Relaxed structures: amorphous Ge25Te75

A learned potential made each cell by melting and quenching, and set its density. DFT then relaxed only the atoms.

A cell of the glass (20 Ge and 60 Te atoms), relaxed in r2SCAN-D3:
80
Lattice="14.1573 0 0 0 14.1573 0 0 0 14.1573" pbc="T T T"
Te 9.845 1.022 0.12
Te 2.424 10.611 0.156
Ge 9.455 3.579 0.627
Te 6.785 12.368 0.634
Te 3.177 4.833 0.762
Ge 5.671 4.228 1.186
Te 6.038 1.666 1.287
Te 11.409 6.858 1.34
Te 1.207 8.38 1.388
Ge 6.153 9.917 1.35
Te 1.5 0.77 1.457
Te 8.411 8.662 1.78
Ge 13.545 12.447 2.035
Te 11.275 10.905 2.058
Ge 2.429 3.006 2.515
Te 3.452 13.403 2.628
Te 12.004 0.399 2.853
Te 3.415 7.624 2.905
Ge 8.835 4.249 3.008
Te 8.238 12.63 2.959
Te 6.545 5.507 3.224
Te 0.261 4.081 3.467
Te 4.653 9.984 3.563
Te 10.725 5.856 3.831
Ge 6.131 1.626 3.911
Te 0.24 11.014 4.308
Ge 13.458 1.811 4.432
Te 3.803 2.656 4.713
Te 8.534 2.357 4.751
Te 6.264 13.312 4.79
Ge 2.314 12.578 4.888
Te 8.592 9.752 5.365
Te 10.997 12.828 5.662
Te 13.374 6.818 5.946
Te 0.847 0.383 6.099
Te 11.811 2.841 6.252
Te 5.197 7.264 6.349
Ge 13.547 12.167 6.644
Te 3.738 11.234 6.935
Te 6.025 4.703 6.962
Ge 7.574 8.096 7.03
Te 1.058 8.48 7.147
Te 9.131 5.969 7.202
Ge 9.718 11.132 7.303
Ge 10.963 0.661 7.418
Ge 11.395 7.328 7.594
Te 1.482 3.858 7.863
Te 4.795 1.287 7.973
Te 8.517 1.011 8.179
Te 2.955 13.353 8.586
Te 7.822 12.363 8.683
Te 11.43 9.701 8.808
Te 7.217 9.359 9.355
Te 12.479 14.007 9.383
Ge 3.21 2.727 9.505
Te 4.48 9.698 9.529
Te 6.8 4.771 9.624
Ge 14.066 8.496 9.6
Ge 13.91 4.181 9.738
Te 12.203 6.166 9.84
Te 1.303 10.881 10.038
Te 12.075 2.404 10.379
Te 4.335 4.664 10.85
Te 1.787 1.024 10.984
Te 1.757 7.421 11.347
Te 5.425 12.702 11.368
Te 9.102 0.97 11.594
Te 6.393 1.178 11.715
Te 0.953 4.854 11.985
Te 9.571 7.866 11.98
Te 9.336 10.567 12.211
Ge 0.533 10.841 12.508
Te 13.135 8.768 12.862
Te 3.346 13.733 12.903
Te 13.006 12.805 12.961
Te 7.432 4.769 13.355
Te 5.258 8.548 13.441
Ge 11.522 10.736 13.649
Ge 7.663 7.507 13.737
Te 11.737 4.541 14.045

A cell of the glass (20 Ge and 60 Te atoms), relaxed in r2SCAN-D3:
80
Lattice="14.1573 0 0 0 14.1573 0 0 0 14.1573" pbc="T T T"
Ge 11.235 5.659 0.032
Te 5.246 13.501 0.065
Te 12.495 13.749 0.156
Te 11.524 3.105 0.448
Te 7.018 10.307 0.35
Ge 9.255 8.998 0.634
Te 1.901 1.523 1.028
Ge 9.114 2.452 1.238
Te 9.194 14.008 1.182
Te 12.358 6.99 2.054
Te 13.207 11.833 2.296
Te 1.717 12.352 2.356
Te 5.46 0.735 2.456
Te 5.243 8.373 2.556
Te 1.037 5.228 2.698
Te 7.199 5.852 2.846
Te 10.127 9.21 3.112
Te 3.402 3.933 3.18
Te 2.316 8.773 3.492
Te 8.494 3.351 3.688
Te 12.777 1.569 3.912
Te 5.117 12.758 4.126
Te 8.247 10.897 4.225
Te 13.722 9.385 4.352
Ge 13.74 3.977 4.469
Te 11.735 5.715 4.482
Te 8.883 14.096 4.619
Ge 6.502 9.027 4.694
Ge 10.481 2.043 5.035
Te 2.458 13.034 5.058
Te 7.786 6.823 5.366
Ge 2.7 10.272 5.595
Ge 3.262 4.204 5.755
Te 5.285 2.574 6.169
Te 3.832 6.65 6.402
Te 0.901 3.603 6.703
Te 5.077 10.002 6.673
Te 11.701 12.568 6.721
Te 0.537 9.672 6.948
Te 7.784 13.706 7.149
Te 11.072 8.724 7.289
Te 10.597 2.62 7.573
Te 13.837 13.995 7.6
Ge 10.173 0.054 8.053
Te 11.412 6.102 8.143
Te 7.258 4.9 8.365
Te 3.452 13.828 8.508
Ge 4.772 1.904 8.631
Ge 4.804 5.826 8.648
Te 3.381 3.855 9.667
Te 7.351 8.793 9.703
Ge 9.292 6.169 9.786
Te 1.447 7.365 9.782
Te 3.136 9.547 9.824
Te 10.97 9.953 9.794
Te 6.843 1.402 10.149
Ge 13.306 13.631 10.123
Ge 5.013 7.749 10.198
Te 6.219 11.324 10.323
Te 10.715 13.882 10.577
Te 0.017 11.285 10.899
Te 0.231 1.545 11.239
Ge 6.969 3.903 11.152
Te 9.673 3.983 11.18
Te 3.974 13.76 11.324
Ge 10.47 8.004 11.526
Te 12.517 6.305 11.967
Ge 2.042 6.965 12.307
Te 8.117 11.663 12.299
Ge 1.905 12.417 12.298
Te 4.634 6.948 12.664
Te 0.988 4.661 12.888
Ge 7.58 0.282 13.154
Ge 0.688 0.113 13.377
Te 11.207 9.879 13.357
Te 3.32 3.345 13.714
Te 8.783 6.598 13.758
Te 0.889 8.759 13.845
Te 2.939 10.589 13.891
Te 6.953 3.165 14.149

A cell of the glass (20 Ge and 60 Te atoms), relaxed in r2SCAN-D3:
80
Lattice="14.1573 0 0 0 14.1573 0 0 0 14.1573" pbc="T T T"
Te 9.376 2.858 0.095
Te 5.418 4.146 0.212
Te 4.402 8.247 0.191
Te 12.686 9.12 0.339
Te 10.558 12.891 0.432
Ge 8.032 4.851 0.985
Te 12.279 5.857 1.196
Te 9.607 9.013 1.193
Te 2.376 10.913 1.531
Te 4.028 0.544 1.66
Te 1.744 5.554 1.748
Te 1.341 0.986 2.234
Ge 4.275 5.138 2.391
Ge 10.437 7.035 2.696
Te 7.656 10.297 2.734
Te 7.635 0.73 2.851
Te 5.351 7.379 2.896
Ge 9.825 13.472 2.869
Te 12.349 3.691 3.005
Ge 13.592 9.042 2.983
Ge 0.844 3.488 3.178
Te 0.31 11.527 3.278
Te 8.668 5.341 3.539
Te 4.271 10.803 3.534
Te 12.025 0.444 3.813
Ge 4.359 13.414 3.93
Te 4.922 3.244 4.04
Te 1.344 7.618 4.125
Te 9.691 11.366 4.455
Te 11.43 8.42 4.773
Te 6.52 14.016 5.281
Te 2.376 13.984 5.528
Te 1.124 3.94 5.728
Te 12.387 12.567 5.659
Ge 3.709 4.206 6.093
Te 12.012 6.043 6.229
Te 0.797 9.512 6.189
Te 4.447 6.758 6.437
Te 8.886 2.82 7.1
Te 11.618 2.869 7.107
Te 7.016 9.923 7.163
Te 4.27 10.428 7.25
Te 9.999 13.144 7.477
Te 4.166 13.311 7.54
Te 4.587 2.551 7.858
Te 11.019 9.568 8.124
Ge 12.456 7.39 8.47
Te 0.87 7.933 8.482
Ge 11.75 0.663 8.591
Te 0.228 0.03 8.7
Ge 6.873 4.939 8.69
Te 0.541 3.57 9.036
Te 0.572 11.431 8.981
Te 4.655 6.642 9.309
Te 7.726 13.547 9.264
Ge 6.631 8.545 9.351
Ge 8.578 1.775 9.54
Te 8.592 6.884 9.751
Ge 3.146 3.77 9.938
Te 11.862 6.206 10.762
Te 10.265 9.799 10.762
Te 10.869 1.725 10.861
Te 6.867 3.265 10.917
Te 5.821 10.606 10.987
Ge 14.002 4.767 11.224
Te 11.437 12.196 11.316
Ge 0.394 1.074 11.448
Ge 13.918 11.415 11.478
Te 3.049 1.613 11.597
Te 3.326 9.639 11.817
Ge 9.236 4.278 11.95
Te 2.042 5.884 12.067
Te 0.265 8.947 12.267
Ge 5.461 6.378 12.687
Te 8.23 6.608 13.103
Te 0.86 13.108 13.054
Te 13.539 3.263 13.337
Te 8.153 13.324 13.387
Ge 2.152 3.573 13.607
Te 6.885 10.86 13.631

A cell of the glass (20 Ge and 60 Te atoms), relaxed in r2SCAN-D3:
80
Lattice="14.1573 0 0 0 14.1573 0 0 0 14.1573" pbc="T T T"
Te 11.414 10.699 0.2
Ge 5.508 4.097 0.486
Te 11.179 3.635 0.639
Te 0.84 5.209 0.907
Te 12.579 8.119 0.921
Ge 3.333 8.417 0.93
Te 8.644 6.575 1.081
Te 7.539 2.682 1.364
Te 9.036 10.227 1.579
Te 3.779 12.769 1.748
Te 10.17 0.243 2.204
Ge 3.823 1.203 2.221
Te 4.499 5.895 2.186
Te 13.925 1.395 2.616
Ge 6.806 6.973 2.915
Ge 9.459 12.117 3.322
Te 13.934 12.819 3.283
Te 1.573 9.657 3.399
Te 5.871 2.196 3.512
Te 6.365 9.448 3.489
Ge 2.268 12.143 3.786
Te 2.078 2.065 3.959
Te 10.184 7.828 4.18
Ge 12.909 8.395 4.318
Te 0.239 5.841 4.403
Te 11.046 3.626 4.826
Te 7.321 12.602 4.752
Te 7.176 5.431 5.114
Te 11.093 11.102 5.109
Te 3.778 8.207 5.17
Ge 9.775 5.729 5.627
Te 8.246 0.907 5.689
Te 12.137 13.6 5.821
Ge 2.179 6.326 6.149
Te 3.4 11.971 6.159
Te 3.709 4.15 6.305
Ge 12.827 4.828 6.516
Ge 5.909 7.458 6.602
Te 13.991 2.42 6.999
Te 12.66 8.273 7.09
Te 7.179 9.607 7.418
Te 0.563 10.135 7.411
Te 5.204 0.531 7.469
Te 10.034 0.11 7.626
Te 2.555 13.903 7.999
Ge 1.871 3.655 8.084
Te 9.974 6.122 8.209
Te 1.207 6.114 8.619
Te 10.727 10.403 8.703
Te 5.408 6.395 8.93
Te 8.265 4.057 9.055
Te 7.556 12.875 9.26
Ge 13.212 10.46 9.528
Te 5.549 2.167 9.741
Ge 6.805 8.46 9.747
Te 2.685 2.228 10.138
Te 3.056 9.648 10.159
Te 13.672 1.753 10.462
Te 9.691 2.179 10.487
Te 9.608 11.839 10.909
Te 13.319 4.537 11.046
Te 12.991 8.264 10.979
Te 13.859 12.506 11.004
Ge 5.417 9.891 11.225
Te 8.847 7.909 11.301
Ge 6.129 12.291 11.401
Ge 2.127 11.566 11.65
Te 3.865 13.486 12.013
Te 5.704 5.114 12.269
Te 9.308 3.869 12.785
Te 2.082 6.718 13.11
Ge 7.195 7.094 13.127
Ge 0.14 8.564 13.199
Te 14.085 1.166 13.306
Ge 13.456 3.695 13.515
Te 7.116 13.412 13.573
Te 9.968 13.647 13.657
Te 5.712 9.217 13.787
Te 1.501 10.662 14.049
Te 3.614 2.438 14.098

A cell of the glass (20 Ge and 60 Te atoms), relaxed in r2SCAN-D3:
80
Lattice="14.1573 0 0 0 14.1573 0 0 0 14.1573" pbc="T T T"
Te 4.386 6.904 0.079
Ge 7.402 9.533 0.055
Te 11.356 0.11 0.449
Te 0.155 10.245 0.86
Te 7.095 11.992 0.91
Te 11.764 7.254 1.399
Te 4.279 0.404 1.721
Ge 12.514 4.784 1.796
Te 2.995 2.873 2.016
Ge 6.481 1.751 2.103
Te 7.246 7.988 2.141
Te 10.848 10.855 2.14
Te 10.565 3.164 2.322
Te 5.607 4.191 2.259
Te 0.331 1.186 2.365
Ge 9.646 7.303 2.912
Ge 8.823 12.481 2.885
Te 0.399 5.144 3.415
Te 4.003 8.994 3.745
Te 8.918 4.894 3.783
Te 0.448 12.796 3.862
Ge 0.366 2.748 4.432
Te 7.593 1.278 4.468
Ge 11.673 10.487 4.583
Te 14.15 10.073 5.129
Te 7.854 11.129 5.209
Ge 11.844 5.999 5.323
Te 10.202 8.368 5.304
Te 2.759 7.31 5.452
Ge 5.825 9.379 5.606
Te 12.458 2.12 5.893
Te 2.53 2.752 5.883
Ge 13.226 13.767 5.909
Te 7.024 7.006 5.958
Te 4.118 13.14 5.967
Ge 6.698 13.427 5.976
Te 4.739 5.378 6.195
Te 10.941 12.483 6.159
Te 13.67 6.663 7.136
Te 10.157 4.939 7.171
Te 6.073 2.672 7.625
Te 7.934 0.285 8.132
Ge 1.258 1.927 8.076
Te 0.441 13.569 8.141
Te 5.531 9.703 8.175
Te 2.168 9.964 8.302
Ge 4.022 11.858 8.255
Te 13.535 10.381 8.362
Ge 11.542 6.592 8.588
Te 10.313 8.894 8.789
Te 9.158 12.082 9.23
Te 13.798 3.554 9.463
Te 8.03 7.316 9.609
Te 3.282 1.625 9.774
Te 9.193 3.213 10.146
Ge 6.587 3.347 10.087
Te 1.792 7.274 10.062
Te 5.032 13.138 10.358
Te 5.599 5.692 10.604
Te 12.187 1.02 10.795
Te 1.7 4.678 10.945
Te 7.07 11.435 11.025
Te 13.124 10.452 11.227
Te 11.892 6.076 11.25
Ge 13.929 8.017 11.588
Ge 9.427 7.156 11.818
Te 0.776 13.089 11.973
Te 10.375 13.316 12.051
Te 5.784 1.743 12.193
Te 2.035 1.412 12.271
Ge 9.457 3.221 12.723
Te 5.307 8.951 12.673
Te 9.69 9.543 12.89
Ge 11.731 2.223 13.116
Ge 5.815 4.833 13.282
Te 8.008 1.224 13.844
Te 13.641 3.815 13.81
Te 8.551 5.486 13.77
Te 2.208 11.687 13.903
Te 0.818 7.779 13.97

A cell of the glass (20 Ge and 60 Te atoms), relaxed in r2SCAN-D3:
80
Lattice="14.1573 0 0 0 14.1573 0 0 0 14.1573" pbc="T T T"
Ge 10.551 12.68 0.071
Te 5.649 8.627 0.262
Ge 9.195 2.178 0.512
Te 10.004 10.089 0.478
Te 11.779 2.767 0.614
Te 2.638 13.379 0.564
Te 5.928 4.796 0.669
Te 13.015 12.943 0.847
Ge 3.209 7.92 1.101
Te 1.79 4.314 1.257
Ge 4.113 3.108 1.424
Te 13.153 6.972 1.55
Ge 12.712 10.022 1.623
Te 8.872 13.979 1.66
Ge 7.985 3.872 1.912
Te 1.916 10.053 2.053
Te 9.443 6.011 2.233
Ge 12.083 0.71 2.576
Ge 11.82 4.807 2.606
Te 5.554 11.011 2.707
Te 8.389 10.79 2.893
Te 0.516 1.427 3.109
Te 3.483 6.372 3.22
Te 4.986 13.765 3.382
Te 4.557 2.703 4.035
Te 5.887 7.454 4.124
Te 7.349 2.764 4.181
Te 12.277 10.023 4.318
Ge 0.703 9.919 4.506
Te 1.208 12.474 4.821
Te 11.008 2.951 5.047
Ge 13.651 2.659 5.116
Te 0.569 5.007 5.216
Te 5.263 9.875 5.297
Te 9.137 13.239 5.537
Te 1.958 8.261 6.115
Te 8.939 9.165 6.142
Te 5.412 13.277 6.057
Te 11.055 6.884 6.746
Ge 10.526 0.963 6.766
Ge 2.856 12.897 6.774
Ge 14.109 1.557 7.272
Ge 13.238 5.461 7.327
Te 12.592 13.603 7.253
Te 2.491 1.227 7.51
Te 5.942 4.019 7.687
Te 9.039 11.484 7.736
Te 8.467 5.277 7.817
Ge 7.761 7.842 8.157
Te 5.146 8.252 8.172
Te 12.382 9.137 8.343
Te 0.487 7.502 8.521
Te 2.731 11.117 8.781
Te 9.61 2.047 8.964
Te 13.221 3.351 8.955
Te 5.684 11.713 8.975
Te 7.497 0.176 9.124
Ge 4.823 5.779 9.135
Te 14.103 11.437 9.175
Te 2.446 4.735 9.355
Te 8.852 9.058 10.277
Te 10.767 6.04 10.433
Ge 6.6 10.3 10.963
Te 0.246 0.052 11.178
Te 6.132 6.109 11.345
Te 13.392 5.973 11.448
Te 3.356 3.028 11.503
Te 2.637 8.781 11.518
Ge 8.159 13.91 11.629
Te 10.701 13.415 11.744
Ge 5.142 8.465 11.868
Te 2.081 12.365 12.256
Te 7.858 2.24 12.417
Te 12.042 9.7 12.475
Te 0.977 2.306 12.598
Te 6.754 12.079 12.888
Te 9.791 6.018 13.148
Te 2.276 6.435 13.301
Ge 12.108 7.254 13.347
Te 4.696 1.043 14.088
